Relaxed structures: R-3 CaPdF6(01-12) on R-3 CaPtF6(01-12)

1 cell of CaPdF6(01-12) on 1 of CaPtF6(01-12), with [2-1-10] along [2-1-10]; the film is strained by +1.3% and +0.2% in the plane and −0.2% along its normal. The learned potential PET-MAD placed the film on the substrate, for up to three pairs of terminations. DFT then relaxed up to 6 Å on each side of the interface, with the rest of the substrate held and the rest of the film rigid, and the same atoms of each slab alone.

The interface (10 Ca, 60 F, 5 Pd and 5 Pt atoms), relaxed in r2SCAN+rVV10:
80
Lattice="5.0675 0 0 0 5.7775 0 0 0 51.2" pbc="T T F"
F 3.464 0.218 6.897
F 1.885 3.914 7.914
F 1.065 0.809 7.966
Pt 2.625 5.602 8.561
Ca 0.141 2.684 8.689
F 4.182 4.605 9.143
F 3.348 1.51 9.204
F 1.783 5.184 10.3
F 0.885 2.327 10.723
F 4.359 0.303 11.795
F 3.521 2.965 11.755
Pt 0 1.999 12.422
Ca 2.534 4.888 12.422
F 0.708 3.704 13.04
F 1.564 1.044 13.081
F 4.212 1.666 14.139
F 3.389 4.555 14.489
F 0.97 5.176 15.547
F 1.825 2.516 15.587
Ca 0 1.333 16.206
Pt 2.534 4.221 16.206
F 3.242 0.149 16.825
F 4.098 3.267 16.865
F 1.678 3.888 17.923
F 0.856 1 18.273
F 3.504 1.621 19.331
F 4.359 4.739 19.372
Pt 5.064 0.663 19.98
Ca 2.533 3.552 19.983
F 0.705 2.362 20.591
F 1.553 5.484 20.627
F 4.216 0.328 21.691
F 3.316 3.215 22.069
F 0.915 3.835 23.148
F 1.766 1.179 23.18
Pt 2.476 2.879 23.784
Ca 5.008 5.768 23.785
F 4.038 1.926 24.422
F 3.185 4.58 24.384
F 1.645 2.54 25.501
F 0.776 5.417 25.862
F 3.478 0.3 26.921
F 4.28 3.457 26.953
Ca 2.478 2.231 27.575
Pd 5.007 5.12 27.554
F 0.666 1.005 28.155
F 1.469 4.167 28.193
F 4.175 4.819 29.248
F 3.37 1.911 29.629
F 0.995 2.56 30.665
F 1.804 5.718 30.713
Pd 2.522 1.608 31.314
Ca 5.053 4.497 31.309
F 3.234 3.279 31.914
F 4.055 0.659 31.96
F 1.665 1.3 32.993
F 0.846 4.179 33.378
F 3.523 4.827 34.41
F 4.347 2.207 34.455
Ca 2.524 0.991 35.065
Pd 5.056 3.879 35.064
F 1.522 2.93 35.716
F 0.7 5.55 35.67
F 4.198 3.572 36.749
F 3.38 0.673 37.135
F 0.99 1.321 38.167
F 1.813 4.479 38.212
Pd 2.522 0.372 38.821
Ca 5.058 3.262 38.822
F 3.238 2.04 39.434
F 4.041 5.191 39.488
F 1.639 0.067 40.492
F 0.815 2.972 40.91
F 4.322 0.963 42.008
F 3.522 3.613 42.038
Ca 2.472 5.538 42.507
Pd 5.051 2.625 42.636
F 1.518 1.643 43.232
F 0.726 4.293 43.26
F 4.206 2.293 44.278

The strained slab of R-3 CaPdF6(01-12) alone (5 Ca, 30 F and 5 Pd atoms), relaxed in r2SCAN+rVV10:
40
Lattice="5.0675 0 0 0 5.7775 0 0 0 32" pbc="T T F"
F 0.815 5.431 6.792
F 4.296 3.447 7.809
F 3.518 0.314 7.854
Pd 5.051 5.104 8.436
Ca 2.56 2.196 8.559
F 1.51 4.109 9.031
F 0.727 0.982 9.061
F 4.215 4.748 10.161
F 3.398 1.876 10.581
F 1.005 2.533 11.597
F 1.809 5.689 11.652
Ca 5.045 4.471 12.224
Pd 2.525 1.578 12.257
F 4.056 0.63 12.899
F 3.234 3.25 12.853
F 1.665 1.272 13.932
F 0.847 4.151 14.318
F 3.524 4.798 15.35
F 4.347 2.179 15.395
Ca 2.524 0.963 16.005
Pd 5.056 3.85 16.004
F 0.701 5.521 16.61
F 1.522 2.902 16.656
F 4.199 3.543 17.689
F 3.38 0.644 18.074
F 0.99 1.292 19.106
F 1.814 4.45 19.151
Pd 2.523 0.344 19.76
Ca 5.058 3.234 19.762
F 3.239 2.012 20.373
F 4.042 5.162 20.427
F 1.64 0.039 21.432
F 0.815 2.943 21.849
F 4.323 0.935 22.948
F 3.522 3.584 22.977
Ca 2.472 5.51 23.447
Pd 5.051 2.596 23.576
F 1.519 1.615 24.171
F 0.727 4.265 24.2
F 4.206 2.264 25.218
